Relaxed structures from a DFT study of interstitial H at the coherent twin boundary on (111) in InAs (F-43m)

They can include metastable forms and reference structures, such as a clean host or a free molecule. Learned potentials proposed many of the starting structures, and made any amorphous part.

A guest at one site (As120HIn120, charge +1), relaxed in r2SCAN:
241
Lattice="12.9594 -7.4821 0 0 14.9643 0 0 0 35.287" pbc="T T T"
As 10.794 -3.739 2.627
As -0.001 0.001 2.627
As 4.318 0.001 2.63
As 8.638 0 2.63
As 12.957 0 2.63
As 2.159 3.741 2.63
As 6.478 3.741 2.631
As 10.799 3.741 2.629
As 4.318 7.482 2.63
As 8.639 7.483 2.629
As 2.158 11.219 2.627
As 6.478 11.223 2.63
In 8.637 -4.988 3.505
In 12.954 -4.986 3.496
In 6.478 -1.247 3.502
In 10.798 -1.247 3.504
In 4.319 2.494 3.506
In 8.639 2.494 3.501
In 12.958 2.493 3.505
In 2.158 6.235 3.502
In 6.479 6.236 3.501
In 10.8 6.236 3.5
In 4.319 9.976 3.504
In 2.159 13.713 3.497
As 12.947 -4.984 6.143
As 8.639 2.493 6.15
As 10.8 6.236 6.148
As 2.157 13.706 6.143
As 6.477 -1.25 6.151
As 10.796 -1.248 6.153
As 4.313 2.491 6.157
As 12.956 2.491 6.153
As 2.156 6.236 6.151
As 6.478 6.237 6.15
As 4.317 9.975 6.153
As 8.635 9.976 6.153
In 8.638 -2.494 7.033
In 12.957 -2.493 7.031
In 2.141 1.237 7.004
In 6.48 1.244 7.023
In 10.797 1.245 7.033
In 4.317 4.991 7.023
In 8.64 4.989 7.018
In 12.956 4.985 7.03
In 2.158 8.729 7.033
In 6.476 8.73 7.033
In 10.794 8.729 7.03
In 4.319 12.469 7.031
As 8.636 -2.496 9.692
As 12.952 -2.491 9.692
As 2.119 1.224 9.661
As 6.487 1.237 9.688
As 10.793 1.244 9.695
As 4.314 5.001 9.688
As 8.656 4.999 9.681
As 12.955 4.983 9.69
As 2.156 8.728 9.692
As 6.473 8.727 9.695
As 10.792 8.73 9.69
As 4.318 12.463 9.692
In 4.293 2.479 10.437
In 8.638 2.513 10.542
In 6.494 6.226 10.542
In 12.944 -4.982 10.567
In 6.474 -1.258 10.57
In 10.79 -1.249 10.575
In 12.954 2.491 10.566
In 2.146 6.237 10.57
In 10.812 6.243 10.578
In 4.313 9.971 10.575
In 8.633 9.974 10.566
In 2.157 13.702 10.567
As 3.99 2.305 13.086
As 8.635 -4.96 13.214
As 12.914 -4.996 13.217
As 6.49 -1.253 13.22
As 10.798 -1.241 13.223
As 8.715 2.465 13.204
As 2.159 6.248 13.22
As 10.8 6.236 13.225
As 6.491 6.317 13.204
As 0.021 9.959 13.214
As 4.324 9.973 13.223
As 2.129 13.683 13.217
H 5.242 3.027 13.59
In 10.781 -3.726 14.119
In 4.301 -0.125 14.146
In 8.641 -0.023 14.143
In 12.953 -0.001 14.121
In 10.865 3.747 14.118
In 2.041 3.789 14.146
In 4.3 7.496 14.143
In 8.676 7.537 14.119
In 12.954 7.48 14.122
In 2.163 11.201 14.119
In 6.474 11.219 14.121
In 6.962 4.02 14.312
As 6.487 -3.733 16.762
As 10.808 -3.737 16.76
As 0.004 0.003 16.761
As 4.324 0.002 16.773
As 8.665 -0.005 16.774
As 2.163 3.745 16.773
As 10.811 3.748 16.762
As 6.498 3.753 16.847
As 0.009 7.486 16.762
As 4.327 7.508 16.774
As 8.651 7.49 16.762
As 2.167 11.23 16.76
In 10.81 -6.226 17.653
In 4.327 -2.498 17.66
In 8.65 -2.502 17.657
In 2.157 1.246 17.653
In 6.503 1.215 17.652
In 10.819 1.257 17.656
In -0.001 4.997 17.66
In 4.303 5.026 17.653
In 8.685 5.015 17.701
In 2.157 8.743 17.658
In 6.497 8.743 17.656
In 0.012 12.476 17.653
As 10.806 -6.229 20.292
As 4.326 -2.49 20.296
As 8.646 -2.491 20.294
As 2.165 1.251 20.29
As 6.485 1.252 20.29
As 10.809 1.251 20.293
As 0.006 4.993 20.296
As 4.326 4.992 20.29
As 8.655 4.998 20.326
As 2.165 8.735 20.295
As 6.487 8.737 20.293
As 0.008 12.474 20.292
In 8.647 -4.984 21.18
In 2.166 -1.243 21.177
In 6.486 -1.244 21.177
In 10.805 -1.243 21.178
In 0.005 2.499 21.177
In 4.323 2.497 21.173
In 8.648 2.492 21.178
In 2.165 6.241 21.177
In 6.481 6.245 21.178
In 10.82 6.248 21.189
In 0.007 9.982 21.18
In 4.325 9.981 21.178
As 8.645 -4.984 23.817
As 2.165 -1.243 23.815
As 6.485 -1.243 23.814
As 10.804 -1.243 23.815
As 0.005 2.498 23.815
As 4.325 2.498 23.811
As 8.644 2.496 23.816
As 2.166 6.239 23.815
As 6.483 6.239 23.816
As 10.808 6.241 23.824
As 0.005 9.98 23.817
As 4.325 9.98 23.815
In 6.484 -3.737 24.702
In 10.805 -3.738 24.702
In 0.008 0.005 24.707
In 4.324 0.004 24.701
In 8.644 0.003 24.704
In 2.165 3.745 24.701
In 6.483 3.744 24.701
In 10.804 3.744 24.703
In 0.004 7.485 24.702
In 4.323 7.486 24.704
In 8.643 7.486 24.703
In 2.165 11.227 24.702
As 6.483 -3.738 27.351
As 10.803 -3.738 27.352
As 0.004 0.004 27.355
As 4.323 0.003 27.35
As 8.643 0.003 27.352
As 2.164 3.744 27.35
As 6.483 3.744 27.35
As 10.803 3.744 27.352
As 0.004 7.485 27.351
As 4.323 7.485 27.353
As 8.643 7.485 27.352
As 2.163 11.227 27.351
In 8.643 -4.985 28.23
In 2.165 -1.244 28.231
In 6.483 -1.244 28.23
In 10.804 -1.244 28.231
In 0.004 2.498 28.231
In 4.324 2.497 28.23
In 8.643 2.497 28.23
In 2.164 6.238 28.23
In 6.483 6.238 28.23
In 10.803 6.238 28.23
In 0.004 9.979 28.23
In 4.323 9.98 28.231
As 8.641 -4.986 30.872
As 2.162 -1.245 30.873
As 6.481 -1.245 30.872
As 10.801 -1.245 30.872
As 0.002 2.496 30.873
As 4.321 2.496 30.872
As 8.641 2.496 30.872
As 2.161 6.236 30.872
As 6.481 6.237 30.872
As 10.801 6.237 30.872
As 0.001 9.978 30.872
As 4.321 9.978 30.872
In 10.801 -6.233 31.748
In 4.322 -2.492 31.75
In 8.641 -2.492 31.748
In 2.162 1.249 31.749
In 6.481 1.249 31.749
In 10.801 1.249 31.749
In 4.322 4.99 31.749
In 8.641 4.99 31.75
In 2.162 8.73 31.748
In 6.481 8.731 31.749
In 0.002 12.472 31.748
In 0.002 4.99 31.75
As 10.799 -6.234 34.393
As 4.319 -2.493 34.395
As 8.638 -2.493 34.393
As 2.16 1.248 34.394
As 6.48 1.248 34.394
As 10.799 1.248 34.394
As 0 4.989 34.395
As 4.32 4.989 34.394
As 8.639 4.989 34.395
As 2.16 8.729 34.393
As 6.479 8.73 34.394
As 0 12.471 34.393
In 6.479 -3.74 35.269
In 10.798 -3.739 35.267
In 0 0.001 35.267
In 4.32 0.002 35.27
In 8.64 0.001 35.269
In 2.161 3.742 35.27
In 6.48 3.742 35.27
In 10.8 3.742 35.269
In 0 7.483 35.269
In 4.32 7.483 35.269
In 8.64 7.484 35.269
In 2.16 11.223 35.267

A guest at one site (As120HIn120, charge +1), relaxed in r2SCAN:
241
Lattice="12.9594 -7.4821 0 0 14.9643 0 0 0 35.287" pbc="T T T"
As 10.795 -3.736 2.622
As 0.001 0.002 2.623
As 4.321 0.004 2.631
As 8.641 0.002 2.623
As 12.955 0.005 2.622
As 2.163 3.742 2.631
As 6.479 3.742 2.631
As 10.806 3.746 2.622
As 4.321 7.484 2.623
As 8.647 7.487 2.622
As 2.161 11.219 2.622
As 6.481 11.219 2.622
In 8.641 -4.986 3.503
In 12.955 -4.984 3.487
In 6.483 -1.252 3.487
In 10.799 -1.244 3.5
In 4.322 2.496 3.512
In 8.648 2.498 3.487
In 2.156 6.242 3.487
In 6.487 6.242 3.487
In 10.803 6.238 3.5
In 0.002 9.978 3.503
In 4.322 9.976 3.5
In 2.16 13.712 3.487
As 12.942 -4.979 6.134
As 6.484 -1.265 6.135
As 10.797 -1.242 6.15
As 8.661 2.504 6.135
As 10.805 6.24 6.15
As 2.145 6.25 6.135
As 6.497 6.25 6.135
As 4.321 9.974 6.15
As 2.158 13.699 6.134
As 8.641 -4.986 6.153
As 4.321 2.496 6.178
As 0.002 9.978 6.153
In 10.796 -6.234 7.038
In 8.646 -2.496 7.038
In 12.957 -2.489 7.024
In 2.125 1.228 6.98
In 6.519 1.228 6.98
In 10.807 1.248 7.039
In 4.322 5.033 6.98
In 8.646 4.993 7.024
In 12.957 4.986 7.038
In 2.161 8.737 7.039
In 6.483 8.737 7.039
In 4.322 12.467 7.024
As 10.802 -6.23 9.697
As 8.637 -2.493 9.697
As 12.94 -2.48 9.683
As 2.087 1.206 9.657
As 6.555 1.206 9.657
As 10.8 1.253 9.698
As 8.661 5.002 9.683
As 4.321 5.075 9.657
As 2.159 8.729 9.697
As 6.484 8.728 9.698
As 4.321 12.449 9.683
As 0.005 12.471 9.697
In 4.321 2.495 9.94
In 8.641 -4.986 10.585
In 12.935 -4.952 10.588
In 6.464 -1.284 10.588
In 10.784 -1.236 10.59
In 8.665 2.53 10.588
In 2.119 6.242 10.588
In 6.523 6.241 10.588
In 10.817 6.246 10.59
In 0.001 9.978 10.585
In 4.321 9.959 10.59
In 2.178 13.68 10.588
H 4.323 2.499 12.086
As 8.641 -4.986 13.229
As 12.947 -4.991 13.229
As 6.493 -1.254 13.229
As 10.8 -1.244 13.231
As 8.655 2.491 13.229
As 10.802 6.238 13.231
As 2.159 6.252 13.229
As 6.483 6.252 13.229
As 0.001 9.979 13.228
As 4.321 9.977 13.231
As 2.15 13.71 13.229
As 4.321 2.497 13.615
In 10.79 -3.735 14.123
In 8.646 -0.001 14.129
In 12.951 0.01 14.123
In 10.811 3.747 14.123
In 4.321 7.49 14.129
In 8.65 7.492 14.123
In 12.955 7.481 14.129
In 2.159 11.214 14.123
In 6.483 11.214 14.123
In 4.321 -0.113 14.183
In 2.061 3.801 14.184
In 6.581 3.801 14.185
As 12.957 -7.482 16.766
As 6.48 -3.74 16.764
As 10.8 -3.738 16.764
As 4.321 -0.014 16.808
As 8.644 0 16.766
As 10.801 3.744 16.764
As 2.146 3.752 16.809
As 6.496 3.752 16.81
As 0 7.484 16.763
As 4.321 7.488 16.766
As 8.642 7.484 16.763
As 2.162 11.224 16.764
In 10.798 -6.23 17.651
In 8.639 -2.495 17.65
In 12.942 -2.481 17.675
In 2.151 1.243 17.662
In 6.491 1.243 17.662
In 10.802 1.252 17.651
In 4.321 5.002 17.662
In 8.659 5.001 17.675
In 2.157 8.732 17.651
In 6.484 8.732 17.651
In 0.002 12.469 17.65
In 4.321 12.451 17.675
As 10.8 -6.232 20.29
As 8.64 -2.492 20.29
As 12.953 -2.488 20.308
As 2.159 1.248 20.299
As 6.482 1.248 20.299
As 10.8 1.25 20.29
As 4.321 4.992 20.299
As 8.647 4.994 20.309
As 2.16 8.73 20.29
As 6.481 8.73 20.29
As 0.002 12.472 20.29
As 4.321 12.464 20.308
In 8.64 -4.986 21.173
In 12.957 -4.986 21.177
In 2.159 -1.248 21.177
In 6.482 -1.248 21.177
In 10.793 -1.241 21.181
In 4.32 2.496 21.176
In 8.643 2.496 21.177
In 2.159 6.239 21.177
In 6.481 6.239 21.177
In 10.808 6.241 21.181
In 0.001 9.978 21.173
In 4.32 9.97 21.18
As 8.64 -4.986 23.812
As 2.16 -1.246 23.816
As 6.481 -1.246 23.816
As 10.797 -1.244 23.818
As 0 2.495 23.816
As 4.32 2.496 23.814
As 8.641 2.495 23.816
As 2.16 6.237 23.816
As 6.48 6.237 23.816
As 10.803 6.238 23.818
As 0.001 9.978 23.812
As 4.32 9.975 23.818
In 6.48 -3.741 24.699
In 10.799 -3.739 24.699
In 0.002 0.002 24.704
In 4.32 0.001 24.698
In 8.638 0.002 24.703
In 2.16 3.743 24.698
In 6.48 3.743 24.698
In 10.8 3.743 24.699
In -0.001 7.484 24.699
In 4.32 7.482 24.703
In 8.64 7.484 24.699
In 2.16 11.224 24.699
As 6.481 -3.739 27.35
As 10.8 -3.739 27.35
As 4.321 0.002 27.349
As 2.161 3.743 27.349
As 6.48 3.743 27.349
As 10.8 3.743 27.35
As 0.001 7.484 27.35
As 8.641 7.484 27.35
As 2.161 11.225 27.35
As 0.001 0.002 27.353
As 8.64 0.002 27.353
As 4.321 7.483 27.353
In 8.641 -4.986 28.226
In 2.162 -1.245 28.227
In 6.48 -1.245 28.227
In 10.801 -1.245 28.227
In 0.002 2.497 28.227
In 4.321 2.496 28.226
In 8.641 2.497 28.227
In 2.161 6.236 28.227
In 6.482 6.236 28.227
In 10.8 6.237 28.227
In 0.001 9.978 28.226
In 4.321 9.979 28.227
As 8.64 -4.987 30.869
As 2.161 -1.245 30.87
As 6.48 -1.245 30.87
As 10.801 -1.246 30.87
As 0.001 2.496 30.87
As 4.321 2.496 30.869
As 8.64 2.496 30.87
As 2.161 6.236 30.87
As 6.481 6.236 30.87
As 10.799 6.236 30.87
As 0.001 9.978 30.869
As 4.321 9.979 30.87
In 10.801 -6.233 31.742
In 4.321 -2.492 31.747
In 8.64 -2.492 31.742
In 2.161 1.249 31.744
In 6.481 1.249 31.744
In 10.8 1.249 31.742
In 0.002 4.989 31.747
In 4.321 4.989 31.744
In 8.64 4.989 31.747
In 2.161 8.73 31.742
In 6.481 8.73 31.742
In 0.001 12.472 31.742
As 10.802 -6.232 34.388
As 4.321 -2.491 34.394
As 8.639 -2.492 34.388
As 2.161 1.249 34.391
As 6.481 1.249 34.391
As 10.8 1.25 34.388
As 0.002 4.989 34.394
As 4.321 4.99 34.391
As 8.639 4.989 34.394
As 2.16 8.729 34.388
As 6.481 8.729 34.388
As 0.003 12.472 34.388
In 6.481 -3.742 35.262
In 10.799 -3.738 35.262
In 0.001 0.002 35.262
In 4.321 0.004 35.267
In 8.642 0.002 35.262
In 2.164 3.742 35.267
In 6.479 3.742 35.267
In 10.803 3.744 35.261
In -0.001 7.485 35.261
In 4.321 7.485 35.262
In 8.643 7.485 35.261
In 2.161 11.223 35.262
